Relaxed structures from a DFT study of cyclo[CH(SiI)CHCHCHCH] adsorbed on Si-terminated tetragonal WSi2(112)

They can include metastable forms and reference structures, such as a clean host or a free molecule. Learned potentials proposed many of the starting structures, and made any amorphous part.

A slab (C5H5ISi61W24), relaxed in rev-vdW-DF2 with the first 48 atoms held:
96
Lattice="12.8777 0 0 -3.2607 9.6582 0 0 0 25" pbc="T T F"
Si 3.079 3.092 6
Si 9.518 3.092 6
Si -0.154 6.311 6
Si 6.285 6.311 6
Si 3.051 9.531 6
Si 9.49 9.531 6
Si 5.51 2.3 6.67
Si 11.949 2.3 6.67
Si 2.276 5.519 6.67
Si 8.715 5.519 6.67
Si -0.957 8.739 6.67
Si 5.482 8.739 6.67
W 1.479 1.485 7.322
W 7.918 1.485 7.322
W 4.685 4.705 7.322
W 11.124 4.705 7.322
W 1.451 7.924 7.322
W 7.89 7.924 7.322
Si 3.887 0.671 7.973
Si 10.326 0.671 7.973
Si 0.654 3.89 7.973
Si 7.093 3.89 7.973
Si 3.86 7.109 7.973
Si 10.299 7.109 7.973
Si 3.085 3.098 8.643
Si 9.524 3.098 8.643
Si -0.148 6.317 8.643
Si 6.29 6.317 8.643
Si 3.057 9.537 8.643
Si 9.496 9.537 8.643
W 5.493 2.283 9.294
W 11.932 2.283 9.294
W 2.26 5.503 9.294
W 8.699 5.503 9.294
W -0.973 8.722 9.294
W 5.465 8.722 9.294
Si 1.462 1.468 9.946
Si 7.901 1.468 9.946
Si 4.668 4.688 9.946
Si 11.107 4.688 9.946
Si 1.435 7.907 9.946
Si 7.874 7.907 9.946
Si 3.893 0.676 10.616
Si 10.332 0.676 10.616
Si 0.66 3.896 10.616
Si 7.099 3.896 10.616
Si 3.866 7.115 10.616
Si 10.304 7.115 10.616
W 9.488 9.527 11.249
W 3.088 3.072 11.34
W 9.514 3.076 11.272
W -0.166 6.327 11.277
W 6.28 6.309 11.275
W 3.054 9.532 11.294
Si 5.482 2.319 11.889
Si 11.933 2.3 11.901
Si 2.288 5.519 11.88
Si 8.716 5.511 11.865
Si -0.974 8.733 11.884
Si 5.483 8.741 11.885
Si 1.48 1.467 12.695
Si 7.959 1.455 12.678
Si 1.41 7.914 12.693
Si 7.866 7.861 12.721
Si 11.107 4.644 12.778
Si 4.702 4.691 12.796
W 3.915 0.653 13.228
W 10.374 0.692 13.202
W 0.666 3.943 13.151
W 7.15 3.923 13.166
W 10.313 7.134 13.166
W 3.892 7.152 13.182
Si 9.444 9.417 13.815
Si 9.552 3.007 13.921
Si 6.301 6.233 13.911
Si -0.209 6.301 13.889
Si 3.02 9.407 13.925
Si 2.996 3.36 13.965
Si 6.003 2.05 14.344
Si 8.989 5.362 14.343
Si 2.144 5.773 14.371
Si 5.772 8.587 14.368
Si -0.929 8.713 14.513
Si -0.209 2.029 14.587
Si 3.299 1.618 15.419
C 0.373 1.487 16.416
C -1.423 9.135 16.388
C 1.871 1.026 16.554
C -2.838 8.794 16.719
C 12.512 0.234 16.765
H 9.688 7.769 16.845
H 11.432 0.214 16.925
H -0.676 8.635 17.029
I 5.193 2.136 17.14
H 0.159 2.339 17.081
H 2.177 1.267 17.587

A slab (C5H5ISi61W24), relaxed in rev-vdW-DF2 with the first 48 atoms held:
96
Lattice="12.8777 0 0 -3.2607 9.6582 0 0 0 25" pbc="T T F"
Si 3.079 3.092 6
Si 9.518 3.092 6
Si -0.154 6.311 6
Si 6.285 6.311 6
Si 3.051 9.531 6
Si 9.49 9.531 6
Si 5.51 2.3 6.67
Si 11.949 2.3 6.67
Si 2.276 5.519 6.67
Si 8.715 5.519 6.67
Si -0.957 8.739 6.67
Si 5.482 8.739 6.67
W 1.479 1.485 7.322
W 7.918 1.485 7.322
W 4.685 4.705 7.322
W 11.124 4.705 7.322
W 1.451 7.924 7.322
W 7.89 7.924 7.322
Si 3.887 0.671 7.973
Si 10.326 0.671 7.973
Si 0.654 3.89 7.973
Si 7.093 3.89 7.973
Si 3.86 7.109 7.973
Si 10.299 7.109 7.973
Si 3.085 3.098 8.643
Si 9.524 3.098 8.643
Si -0.148 6.317 8.643
Si 6.29 6.317 8.643
Si 3.057 9.537 8.643
Si 9.496 9.537 8.643
W 5.493 2.283 9.294
W 11.932 2.283 9.294
W 2.26 5.503 9.294
W 8.699 5.503 9.294
W -0.973 8.722 9.294
W 5.465 8.722 9.294
Si 1.462 1.468 9.946
Si 7.901 1.468 9.946
Si 4.668 4.688 9.946
Si 11.107 4.688 9.946
Si 1.435 7.907 9.946
Si 7.874 7.907 9.946
Si 3.893 0.676 10.616
Si 10.332 0.676 10.616
Si 0.66 3.896 10.616
Si 7.099 3.896 10.616
Si 3.866 7.115 10.616
Si 10.304 7.115 10.616
W 9.508 3.093 11.236
W 3.071 3.108 11.289
W -0.158 6.301 11.267
W 6.287 6.305 11.276
W 9.497 9.518 11.261
W 3.062 9.55 11.309
Si 5.5 2.298 11.911
Si 11.953 2.274 11.857
Si 2.267 5.526 11.885
Si -0.973 8.721 11.885
Si 5.486 8.736 11.889
Si 8.684 5.48 11.981
Si 7.928 1.511 12.6
Si 11.122 4.716 12.601
Si 1.393 7.896 12.746
Si 1.437 1.461 12.785
Si 4.651 4.712 12.756
Si 7.885 7.868 12.836
W 10.381 0.695 13.121
W 3.898 0.692 13.151
W 0.665 3.926 13.2
W 7.075 3.919 13.233
W 10.337 7.097 13.201
W 3.879 7.177 13.189
Si 3.035 3.092 13.9
Si -0.181 6.311 13.888
Si 6.248 6.355 13.899
Si 9.431 9.505 13.886
Si 2.858 9.419 13.986
Si 11.689 2.581 14.263
Si 9.167 2.653 14.411
Si 2.254 5.674 14.385
Si -1.004 8.872 14.37
Si 5.372 2.453 14.489
Si 5.561 8.909 14.478
Si 9.114 5.206 14.595
C 6.626 0.366 15.797
Si 7.277 4.331 15.763
C 8.143 0.315 16.015
C 8.59 1.813 16.089
C 6.113 1.779 16.164
H 2.845 9.234 16.37
C 7.356 2.591 16.615
H 9.448 1.921 16.773
H 5.338 1.752 16.944
H 5.139 9.473 16.965
I 5.701 5.643 17.254
H 7.376 2.695 17.712

A slab (C5H5ISi61W24), relaxed in rev-vdW-DF2 with the first 48 atoms held:
96
Lattice="12.8777 0 0 -3.2607 9.6582 0 0 0 25" pbc="T T F"
Si 3.079 3.092 6
Si 9.518 3.092 6
Si -0.154 6.311 6
Si 6.285 6.311 6
Si 3.051 9.531 6
Si 9.49 9.531 6
Si 5.51 2.3 6.67
Si 11.949 2.3 6.67
Si 2.276 5.519 6.67
Si 8.715 5.519 6.67
Si -0.957 8.739 6.67
Si 5.482 8.739 6.67
W 1.479 1.485 7.322
W 7.918 1.485 7.322
W 4.685 4.705 7.322
W 11.124 4.705 7.322
W 1.451 7.924 7.322
W 7.89 7.924 7.322
Si 3.887 0.671 7.973
Si 10.326 0.671 7.973
Si 0.654 3.89 7.973
Si 7.093 3.89 7.973
Si 3.86 7.109 7.973
Si 10.299 7.109 7.973
Si 3.085 3.098 8.643
Si 9.524 3.098 8.643
Si -0.148 6.317 8.643
Si 6.29 6.317 8.643
Si 3.057 9.537 8.643
Si 9.496 9.537 8.643
W 5.493 2.283 9.294
W 11.932 2.283 9.294
W 2.26 5.503 9.294
W 8.699 5.503 9.294
W -0.973 8.722 9.294
W 5.465 8.722 9.294
Si 1.462 1.468 9.946
Si 7.901 1.468 9.946
Si 4.668 4.688 9.946
Si 11.107 4.688 9.946
Si 1.435 7.907 9.946
Si 7.874 7.907 9.946
Si 3.893 0.676 10.616
Si 10.332 0.676 10.616
Si 0.66 3.896 10.616
Si 7.099 3.896 10.616
Si 3.866 7.115 10.616
Si 10.304 7.115 10.616
W 6.291 6.331 11.248
W 3.068 3.077 11.252
W 9.524 3.089 11.268
W -0.161 6.307 11.26
W 3.051 9.53 11.273
W 9.495 9.533 11.279
Si 5.47 2.326 11.889
Si 11.959 2.285 11.88
Si 2.304 5.486 11.855
Si 8.708 5.518 11.87
Si -0.952 8.736 11.919
Si 5.474 8.739 11.873
Si 7.896 1.482 12.727
Si 11.098 4.69 12.739
Si 7.856 7.899 12.734
Si 1.5 1.496 12.762
Si 1.409 7.904 12.753
Si 4.57 4.568 13.017
W 3.955 0.685 13.191
W 10.342 0.708 13.192
W 0.696 3.922 13.187
W 7.124 3.925 13.159
W 3.892 7.141 13.168
W 10.316 7.124 13.174
Si 6.242 6.276 13.84
Si 9.452 3.094 13.884
Si -0.208 6.338 13.87
Si 3.067 9.534 13.869
Si 9.392 9.554 13.866
Si 3.003 2.99 14.217
Si 2.169 5.728 14.31
Si 11.819 2.573 14.373
Si 8.683 5.636 14.362
Si 5.525 8.766 14.386
Si 5.675 2.3 14.488
Si -1.289 8.964 14.5
Si 3.73 0.16 15.663
C 2.996 2.915 16.221
C 5.31 2.374 16.423
H 1.95 2.848 16.557
C 3.901 1.757 16.669
C 3.77 4.115 16.697
C 5.081 3.818 16.788
H 3.328 5.095 16.883
H 6.128 1.872 16.963
H 5.884 4.513 17.032
I 1.668 8.105 17.082
H 3.768 1.558 17.748

A slab (C5H5ISi61W24), relaxed in rev-vdW-DF2 with the first 48 atoms held:
96
Lattice="12.8777 0 0 -3.2607 9.6582 0 0 0 25" pbc="T T F"
Si 3.079 3.092 6
Si 9.518 3.092 6
Si -0.154 6.311 6
Si 6.285 6.311 6
Si 3.051 9.531 6
Si 9.49 9.531 6
Si 5.51 2.3 6.67
Si 11.949 2.3 6.67
Si 2.276 5.519 6.67
Si 8.715 5.519 6.67
Si -0.957 8.739 6.67
Si 5.482 8.739 6.67
W 1.479 1.485 7.322
W 7.918 1.485 7.322
W 4.685 4.705 7.322
W 11.124 4.705 7.322
W 1.451 7.924 7.322
W 7.89 7.924 7.322
Si 3.887 0.671 7.973
Si 10.326 0.671 7.973
Si 0.654 3.89 7.973
Si 7.093 3.89 7.973
Si 3.86 7.109 7.973
Si 10.299 7.109 7.973
Si 3.085 3.098 8.643
Si 9.524 3.098 8.643
Si -0.148 6.317 8.643
Si 6.29 6.317 8.643
Si 3.057 9.537 8.643
Si 9.496 9.537 8.643
W 5.493 2.283 9.294
W 11.932 2.283 9.294
W 2.26 5.503 9.294
W 8.699 5.503 9.294
W -0.973 8.722 9.294
W 5.465 8.722 9.294
Si 1.462 1.468 9.946
Si 7.901 1.468 9.946
Si 4.668 4.688 9.946
Si 11.107 4.688 9.946
Si 1.435 7.907 9.946
Si 7.874 7.907 9.946
Si 3.893 0.676 10.616
Si 10.332 0.676 10.616
Si 0.66 3.896 10.616
Si 7.099 3.896 10.616
Si 3.866 7.115 10.616
Si 10.304 7.115 10.616
W 3.081 3.087 11.265
W 9.511 3.105 11.283
W -0.163 6.312 11.267
W 6.276 6.307 11.281
W 3.048 9.525 11.27
W 9.512 9.533 11.335
Si 5.504 2.296 11.882
Si 11.947 2.288 11.901
Si 2.267 5.507 11.876
Si 8.71 5.509 11.866
Si 5.467 8.722 11.878
Si -0.973 8.724 11.98
Si 1.461 7.908 12.643
Si 1.497 1.498 12.662
Si 4.654 4.662 12.737
Si 11.09 4.704 12.734
Si 7.832 7.913 12.743
Si 7.88 1.461 12.755
W 10.342 0.688 13.149
W 3.938 0.69 13.174
W 0.672 3.919 13.172
W 7.11 3.909 13.184
W 3.867 7.133 13.195
W 10.305 7.144 13.255
Si 3.038 3.016 13.884
Si 9.466 3.084 13.894
Si -0.183 6.231 13.87
Si 6.197 6.319 13.907
Si 3.014 9.512 13.885
Si 9.364 9.522 13.969
Si 8.525 5.73 14.331
Si 5.522 2.373 14.392
Si 2.423 5.415 14.363
Si 5.419 8.944 14.378
Si 11.755 2.542 14.485
Si -0.399 8.51 14.589
H 1.419 1.077 15.636
C 0.405 0.67 15.72
Si -2.262 7.673 15.735
C 12.223 1.709 16.158
C -2.997 9.15 16.707
H -0.222 2.482 16.825
C 11.22 0.849 16.871
H 10.226 1.203 17.149
C 8.448 9.285 17.15
I -1.766 5.78 17.337
H -2.313 9.257 17.577
H 7.914 8.506 17.698
